Relaxed crystal structures

SrHgO2 (P63/mmc), relaxed in HSE06:
{"group": "P6_3/mmc", "cell": {"a": 3.857, "c": 12.664}, "sites": [["Sr", "2a", 0, 0, 0], ["Hg", "2c", "1/3", "2/3", 0.25], ["O", "4f", "1/3", "2/3", 0.0956]]}

BaHgO2 (P-6m2), relaxed in HSE06:
{"group": "P-6m2", "cell": {"a": 3.999, "c": 6.693}, "sites": [["Ba", "1a", 0, 0, 0], ["Hg", "1d", "1/3", "2/3", 0.5], ["O", "2h", "1/3", "2/3", 0.2078]]}

BaHgO2 (P63/mmc), relaxed in HSE06:
{"group": "P6_3/mmc", "cell": {"a": 4.062, "c": 26.389}, "sites": [["Ba", "2a", 0, 0, 0], ["Ba", "2d", "2/3", "1/3", 0.25], ["Hg", "4f", "1/3", "2/3", 0.1237], ["O", "4f", "1/3", "2/3", 0.0497], ["O", "4f", "1/3", "2/3", 0.1979]]}
